Relaxed surfaces of CsMgH3 (Pmmn)

Miller indices refer to the conventional cell with roughly a = 6.1 Å, b = 10.0 Å, c = 8.6 Å. A slab's termination, or an adsorbate's site, needn't be the most stable one. Unless it was free, the lattice is the bulk crystal's, which may come from another functional.

A (101) slab (18 Cs, 54 H and 18 Mg atoms), relaxed in r2SCAN+rVV10:
90
Lattice="9.8783 0 0 0 10.4088 0 0 0 31.1667" pbc="T T F"
H 2.456 5.497 8.099
H 4.679 10.346 8.435
Cs 9.834 7.099 8.538
Cs 4.956 7.335 8.492
H 7.411 1.655 9.111
H 7.437 9.545 9.215
Mg 5.914 0.448 9.678
Mg 2.507 5.074 9.903
Mg 8.637 0.58 10.032
H 2.473 3.062 10.101
H 0.505 4.722 10.393
H 4.448 4.709 10.406
H 2.452 6.952 10.406
H 7.457 6.959 10.385
Cs 2.522 10.175 10.477
H 9.452 9.355 10.657
H 0.004 1.776 10.76
H 4.962 1.731 10.85
H 5.452 9.184 10.857
Cs 7.377 3.901 11.07
Mg 7.361 8.72 11.07
H 7.346 0.384 11.359
Mg 1.097 3.215 11.504
Mg 3.863 3.171 11.5
H 2.483 4.552 12.032
H 2.452 2.03 12.399
Cs 0.323 6.744 12.657
Cs 4.638 6.719 12.666
H 7.496 8.46 12.915
H 4.941 3.581 13.129
H 9.877 3.586 13.102
H 2.491 8.84 13.185
Cs 5.248 0.293 13.536
Cs 9.658 0.295 13.57
H 7.413 5.092 13.881
H 7.426 2.565 14.155
Mg 6.031 3.923 14.709
Mg 8.808 3.933 14.696
H 2.488 6.617 15.002
Mg 2.497 8.697 15.04
Cs 2.486 3.195 15.233
H 0.535 8.214 15.372
H 4.449 8.2 15.386
H 2.502 0.092 15.503
H 0.013 5.308 15.567
H 4.953 5.293 15.6
H 7.441 0.1 15.664
H 5.474 2.387 15.794
H 9.388 2.401 15.781
Cs 7.426 7.405 15.934
Mg 7.436 1.904 16.127
H 7.427 3.983 16.164
Mg 1.092 6.677 16.458
Mg 3.869 6.668 16.47
H 2.487 8.036 17.012
H 2.473 5.509 17.286
Cs 0.309 10.307 17.63
Cs 4.719 10.306 17.597
H 7.431 1.761 17.982
H 0.002 7.019 18.038
H 4.937 7.015 18.065
H 2.556 2.141 18.252
Cs 5.262 3.856 18.509
Cs 9.577 3.882 18.501
H 7.391 8.57 18.768
H 7.422 6.049 19.135
Mg 6.036 7.386 19.662
Mg 8.803 7.43 19.666
H 2.407 10.216 19.807
Mg 2.421 1.881 20.097
Cs 2.438 6.7 20.097
H 0.513 1.416 20.31
H 0.023 8.87 20.316
H 4.943 8.824 20.406
H 4.512 1.246 20.51
Cs 7.461 0.426 20.69
H 2.518 3.642 20.782
H 7.391 3.649 20.761
H 5.444 5.879 20.773
H 9.387 5.892 20.761
H 7.412 7.539 21.066
Mg 3.698 10.02 21.135
Mg 7.446 5.527 21.264
Mg 0.975 10.153 21.489
H 2.498 1.056 21.952
H 2.472 8.946 22.055
Cs 4.895 3.502 22.628
H 9.619 0.255 22.732
Cs 0.017 3.265 22.675
H 7.395 5.103 23.068

A (012) slab (18 Cs, 54 H and 18 Mg atoms), relaxed in r2SCAN+rVV10 with the first 42 atoms held:
90
Lattice="6.0647 0 0 0 21.4916 0 0 0 30.0856" pbc="T T F"
Cs 1.516 20.133 12.509
Cs 4.549 1.672 12.673
H 4.549 7.133 12.879
Mg 1.516 12.567 13.023
H 4.549 20.045 12.96
H 0 4.54 13.099
H 3.032 4.54 13.099
H 1.516 10.527 13.237
Mg 4.549 18.005 13.174
H 1.516 1.948 13.318
Cs 1.516 7.409 13.525
Cs 4.549 10.44 13.689
Mg 1.516 3.783 14.088
H 0.088 13.037 14.119
H 2.944 13.037 14.119
Cs 1.516 16.055 14.255
H 4.549 16.442 14.503
H 3.32 18.667 14.721
H 5.777 18.667 14.721
Mg 4.549 20.253 14.908
H 0 0 15.043
H 3.032 0 15.043
Mg 1.516 1.239 15.178
H 0.288 2.824 15.364
H 2.744 2.824 15.364
H 1.516 5.05 15.582
Cs 4.549 5.437 15.831
H 3.12 8.455 15.967
H 5.977 8.455 15.967
Mg 4.549 17.709 15.997
Cs 1.516 11.052 16.397
Cs 4.549 14.082 16.561
H 4.549 10.965 16.848
H 4.549 19.544 16.768
Mg 1.516 3.486 16.911
H 0 16.951 16.987
H 3.032 16.951 16.987
H 1.516 1.446 17.125
Mg 4.549 8.924 17.063
H 1.516 14.359 17.206
Cs 1.516 19.82 17.413
Cs 4.549 1.359 17.577
H 0.002 5.193 8.291
H 3.044 5.188 8.288
Cs 1.525 7.582 8.561
Cs 4.593 10.894 8.993
H 2.933 13.517 9.041
H 4.556 7.741 9.08
Mg 4.554 5.579 9.188
H 1.592 10.923 9.425
Cs 1.522 3.794 10.218
Mg 1.826 12.808 10.247
H 4.555 3.981 10.668
H 3.324 6.256 10.823
H 5.788 6.263 10.83
Mg 4.552 7.825 11.008
H 3.051 9.069 11.186
H 6.051 9.107 11.162
Mg 1.53 10.261 11.287
H 0.344 11.934 11.317
H 2.843 11.807 11.494
H 1.574 14.057 11.689
Cs 4.566 14.738 11.779
Mg 4.552 5.3 12.087
H 3.073 17.539 12.205
H 6.023 17.538 12.202
H 0.04 3.952 17.88
H 2.991 3.954 17.883
Mg 1.519 16.192 17.998
Cs 1.534 6.753 18.306
H 4.607 7.435 18.397
H 5.876 9.685 18.592
H 3.376 9.557 18.768
Mg 4.562 11.23 18.799
H 0.019 12.422 18.899
H 3.019 12.384 18.924
Mg 1.519 13.666 19.078
H 0.292 15.236 19.262
H 2.756 15.229 19.255
H 1.523 17.511 19.418
Mg 4.858 8.684 19.839
Cs 4.554 17.698 19.867
H 4.624 10.569 20.661
Mg 1.522 15.913 20.897
H 5.965 7.975 21.044
H 1.523 13.75 21.005
Cs 1.561 10.598 21.092
Cs 4.557 13.91 21.524
H 0.012 16.303 21.798
H 3.035 16.299 21.795
